Relaxed surfaces of BPd6 (Fddd)

Miller indices refer to the conventional cell with roughly a = 5.7 Å, b = 8.1 Å, c = 17.1 Å. A slab's termination, or an adsorbate's site, needn't be the most stable one. Unless it was free, the lattice is the bulk crystal's, which may come from another functional.

A (013) slab (16 B and 96 Pd atoms), relaxed in r2SCAN with the first 58 atoms held:
112
Lattice="11.4142 0 0 0 14.7665 0 0 0 23.5873" pbc="T T F"
Pd 3.508 6.553 6.897
Pd 9.215 6.553 6.897
Pd 1.061 1.041 6.975
Pd 6.768 1.041 6.975
Pd 3.879 1.416 6.999
Pd 9.586 1.416 6.999
Pd 1.747 3.835 6.955
Pd 7.455 3.835 6.955
Pd 4.524 4.142 6.952
Pd 10.231 4.142 6.952
Pd 0.601 6.397 6.979
Pd 6.308 6.397 6.979
Pd 2.101 8.9 7.027
Pd 7.808 8.9 7.027
Pd 2.246 13.403 7.077
Pd 7.953 13.403 7.077
Pd 5.117 13.54 7.078
Pd 10.824 13.54 7.078
B 0.024 2.646 7.226
B 5.731 2.646 7.226
Pd 4.994 8.834 7.166
Pd 10.701 8.834 7.166
Pd 3.666 11.134 7.218
Pd 9.373 11.134 7.218
Pd 0.706 11.157 7.244
Pd 6.413 11.157 7.244
B 2.073 7.211 8.184
B 7.78 7.211 8.184
B 3.631 14.442 8.169
B 9.338 14.442 8.169
Pd 0.623 2.95 9.233
Pd 3.438 3.03 9.231
Pd 6.33 2.95 9.233
Pd 9.145 3.03 9.231
Pd 2.099 5.462 9.266
Pd 7.806 5.462 9.266
Pd 4.928 5.579 9.263
Pd 10.635 5.579 9.263
Pd 2.195 0.535 9.38
Pd 5.075 0.53 9.392
Pd 7.902 0.535 9.38
Pd 10.782 0.53 9.392
Pd 0.671 7.992 9.44
Pd 3.563 7.986 9.424
Pd 6.378 7.992 9.44
Pd 9.27 7.986 9.424
Pd 2.238 10.39 9.449
Pd 7.945 10.39 9.449
Pd 5.014 10.392 9.524
Pd 10.721 10.392 9.524
Pd 3.638 12.832 9.502
Pd 9.345 12.832 9.502
Pd 0.792 12.882 9.451
Pd 6.499 12.882 9.451
B 4.879 3.892 10.432
B 10.586 3.892 10.432
B 0.828 11.21 10.656
B 6.535 11.21 10.656
Pd 4.917 2.219 11.637
Pd 10.625 2.219 11.637
Pd 2.07 2.268 11.587
Pd 7.777 2.268 11.587
Pd 0.691 4.708 11.567
Pd 3.47 4.709 11.64
Pd 6.398 4.708 11.568
Pd 9.177 4.709 11.641
Pd 5.036 7.107 11.646
Pd 10.743 7.108 11.646
Pd 2.143 7.112 11.664
Pd 7.85 7.111 11.664
Pd 0.632 14.57 11.696
Pd 3.513 14.565 11.706
Pd 6.34 14.57 11.696
Pd 9.22 14.565 11.708
Pd 0.779 9.522 11.823
Pd 6.486 9.521 11.822
Pd 3.61 9.636 11.82
Pd 9.317 9.636 11.821
Pd 2.27 12.068 11.858
Pd 5.084 12.148 11.858
Pd 7.978 12.068 11.856
Pd 10.79 12.149 11.856
B 2.077 0.657 12.919
B 7.783 0.657 12.919
B 3.633 7.887 12.903
B 9.34 7.887 12.903
Pd 5 3.94 13.85
Pd 10.708 3.94 13.85
Pd 2.041 3.966 13.87
Pd 7.748 3.966 13.87
Pd 0.709 6.266 13.925
Pd 6.416 6.266 13.925
B 5.679 12.453 13.868
B 11.391 12.459 13.859
Pd 0.591 1.558 14.012
Pd 6.299 1.559 14.012
Pd 3.462 1.696 14.013
Pd 9.169 1.697 14.011
Pd 3.606 6.201 14.062
Pd 9.314 6.201 14.062
Pd 5.104 8.706 14.106
Pd 10.811 8.706 14.107
Pd 1.174 10.957 14.141
Pd 6.885 10.957 14.138
Pd 3.951 11.267 14.134
Pd 9.66 11.27 14.133
Pd 1.824 13.682 14.088
Pd 7.53 13.681 14.087
Pd 4.647 14.061 14.11
Pd 10.352 14.061 14.115
Pd 2.194 8.546 14.186
Pd 7.902 8.546 14.186

A (013) slab with O added as an adsorbate (16 B, 1 O and 96 Pd atoms), relaxed in r2SCAN with the first 58 atoms held:
113
Lattice="11.4142 0 0 0 14.7665 0 0 0 23.5873" pbc="T T F"
Pd 3.508 6.553 6.897
Pd 9.215 6.553 6.897
Pd 1.061 1.041 6.975
Pd 6.768 1.041 6.975
Pd 3.879 1.416 6.999
Pd 9.586 1.416 6.999
Pd 1.747 3.835 6.955
Pd 7.455 3.835 6.955
Pd 4.524 4.142 6.952
Pd 10.231 4.142 6.952
Pd 0.601 6.397 6.979
Pd 6.308 6.397 6.979
Pd 2.101 8.9 7.027
Pd 7.808 8.9 7.027
Pd 2.246 13.403 7.077
Pd 7.953 13.403 7.077
Pd 5.117 13.54 7.078
Pd 10.824 13.54 7.078
B 0.024 2.646 7.226
B 5.731 2.646 7.226
Pd 4.994 8.834 7.166
Pd 10.701 8.834 7.166
Pd 3.666 11.134 7.218
Pd 9.373 11.134 7.218
Pd 0.706 11.157 7.244
Pd 6.413 11.157 7.244
B 2.073 7.211 8.184
B 7.78 7.211 8.184
B 3.631 14.442 8.169
B 9.338 14.442 8.169
Pd 0.623 2.95 9.233
Pd 3.438 3.03 9.231
Pd 6.33 2.95 9.233
Pd 9.145 3.03 9.231
Pd 2.099 5.462 9.266
Pd 7.806 5.462 9.266
Pd 4.928 5.579 9.263
Pd 10.635 5.579 9.263
Pd 2.195 0.535 9.38
Pd 5.075 0.53 9.392
Pd 7.902 0.535 9.38
Pd 10.782 0.53 9.392
Pd 0.671 7.992 9.44
Pd 3.563 7.986 9.424
Pd 6.378 7.992 9.44
Pd 9.27 7.986 9.424
Pd 2.238 10.39 9.449
Pd 7.945 10.39 9.449
Pd 5.014 10.392 9.524
Pd 10.721 10.392 9.524
Pd 3.638 12.832 9.502
Pd 9.345 12.832 9.502
Pd 0.792 12.882 9.451
Pd 6.499 12.882 9.451
B 4.879 3.892 10.432
B 10.586 3.892 10.432
B 0.828 11.21 10.656
B 6.535 11.21 10.656
Pd 4.972 2.227 11.643
Pd 10.68 2.23 11.648
Pd 2.123 2.259 11.595
Pd 7.837 2.29 11.586
Pd 0.7 4.707 11.575
Pd 3.485 4.729 11.642
Pd 6.403 4.72 11.578
Pd 9.198 4.742 11.643
Pd 2.119 7.118 11.657
Pd 5.007 7.133 11.674
Pd 7.83 7.132 11.667
Pd 10.721 7.126 11.672
Pd 0.712 14.537 11.687
Pd 3.629 14.539 11.716
Pd 6.439 14.563 11.747
Pd 9.34 14.558 11.728
Pd 0.758 9.539 11.828
Pd 6.467 9.549 11.84
Pd 3.585 9.633 11.77
Pd 9.311 9.638 11.771
Pd 2.235 12.101 11.834
Pd 5.013 12.076 11.844
Pd 10.743 12.095 11.829
Pd 7.943 12.1 11.876
B 2.167 0.624 12.89
B 7.945 0.741 12.918
B 3.547 7.931 12.922
B 9.287 7.936 12.924
B 6.422 12.933 13.138
Pd 2.106 3.932 13.863
Pd 5.015 3.936 13.858
Pd 7.821 3.937 13.862
Pd 10.736 3.95 13.861
Pd 0.736 6.309 13.917
Pd 6.433 6.305 13.919
Pd 0.697 1.508 14.002
Pd 6.407 1.537 14.013
Pd 3.609 1.556 14.008
Pd 10.743 13.759 14.05
Pd 9.362 1.574 14.069
Pd 3.575 6.259 14.064
Pd 9.28 6.26 14.065
Pd 2.132 8.797 14.129
Pd 5.033 8.776 14.097
Pd 7.85 8.78 14.129
Pd 10.754 8.778 14.106
Pd 9.342 11.245 14.122
Pd 0.756 11.264 14.084
Pd 3.567 11.253 14.082
Pd 2.147 13.725 14.089
Pd 6.447 11.214 14.196
Pd 4.941 13.802 14.163
Pd 7.943 13.814 14.202
B 10.764 12.158 15.436
O 10.776 12.158 16.676

A (013) slab (16 B and 96 Pd atoms), relaxed in r2SCAN with the first 58 atoms held:
112
Lattice="11.4142 0 0 0 14.7665 0 0 0 23.5873" pbc="T T F"
Pd 3.508 6.553 6.897
Pd 9.215 6.553 6.897
Pd 1.061 1.041 6.975
Pd 6.768 1.041 6.975
Pd 3.879 1.416 6.999
Pd 9.586 1.416 6.999
Pd 1.747 3.835 6.955
Pd 7.455 3.835 6.955
Pd 4.524 4.142 6.952
Pd 10.231 4.142 6.952
Pd 0.601 6.397 6.979
Pd 6.308 6.397 6.979
Pd 2.101 8.9 7.027
Pd 7.808 8.9 7.027
Pd 2.246 13.403 7.077
Pd 7.953 13.403 7.077
Pd 5.117 13.54 7.078
Pd 10.824 13.54 7.078
B 0.024 2.646 7.226
B 5.731 2.646 7.226
Pd 4.994 8.834 7.166
Pd 10.701 8.834 7.166
Pd 3.666 11.134 7.218
Pd 9.373 11.134 7.218
Pd 0.706 11.157 7.244
Pd 6.413 11.157 7.244
B 2.073 7.211 8.184
B 7.78 7.211 8.184
B 3.631 14.442 8.169
B 9.338 14.442 8.169
Pd 0.623 2.95 9.233
Pd 3.438 3.03 9.231
Pd 6.33 2.95 9.233
Pd 9.145 3.03 9.231
Pd 2.099 5.462 9.266
Pd 7.806 5.462 9.266
Pd 4.928 5.579 9.263
Pd 10.635 5.579 9.263
Pd 2.195 0.535 9.38
Pd 5.075 0.53 9.392
Pd 7.902 0.535 9.38
Pd 10.782 0.53 9.392
Pd 0.671 7.992 9.44
Pd 3.563 7.986 9.424
Pd 6.378 7.992 9.44
Pd 9.27 7.986 9.424
Pd 2.238 10.39 9.449
Pd 7.945 10.39 9.449
Pd 5.014 10.392 9.524
Pd 10.721 10.392 9.524
Pd 3.638 12.832 9.502
Pd 9.345 12.832 9.502
Pd 0.792 12.882 9.451
Pd 6.499 12.882 9.451
B 4.879 3.892 10.432
B 10.586 3.892 10.432
B 0.828 11.21 10.656
B 6.535 11.21 10.656
Pd 4.968 2.227 11.643
Pd 2.132 2.273 11.591
Pd 7.824 2.302 11.584
Pd 0.704 4.706 11.574
Pd 3.488 4.736 11.636
Pd 6.399 4.719 11.577
Pd 9.195 4.736 11.645
Pd 10.676 2.233 11.653
Pd 2.117 7.116 11.653
Pd 5.017 7.131 11.66
Pd 7.823 7.12 11.664
Pd 10.718 7.119 11.672
Pd 3.617 14.548 11.721
Pd 0.717 14.565 11.681
Pd 9.317 14.585 11.719
Pd 0.75 9.533 11.826
Pd 3.577 9.634 11.781
Pd 6.463 9.552 11.844
Pd 9.299 9.622 11.769
Pd 2.234 12.101 11.838
Pd 5.008 12.085 11.833
Pd 6.431 14.569 11.752
Pd 7.93 12.11 11.883
Pd 10.731 12.122 11.884
B 2.157 0.645 12.899
B 7.937 0.765 12.922
B 3.572 7.909 12.895
B 9.274 7.92 12.918
B 6.404 12.935 13.143
Pd 5.003 3.926 13.861
Pd 2.135 3.968 13.87
Pd 7.784 3.973 13.871
Pd 10.736 3.998 13.861
Pd 0.738 6.306 13.925
Pd 6.399 6.292 13.929
Pd 6.396 1.547 14.024
Pd 0.732 1.635 14.003
Pd 3.605 1.56 14.018
B 10.781 12.192 13.98
Pd 9.306 1.698 14.075
Pd 3.596 6.253 14.071
Pd 9.264 6.262 14.079
Pd 2.153 8.69 14.15
Pd 7.798 8.702 14.134
Pd 10.749 8.736 14.106
Pd 5.024 8.764 14.108
Pd 0.954 11.108 14.11
Pd 3.635 11.246 14.091
Pd 2.115 13.728 14.08
Pd 10.717 14.102 14.064
Pd 9.188 11.107 14.151
Pd 6.411 11.207 14.2
Pd 4.923 13.809 14.161
Pd 7.922 13.841 14.199
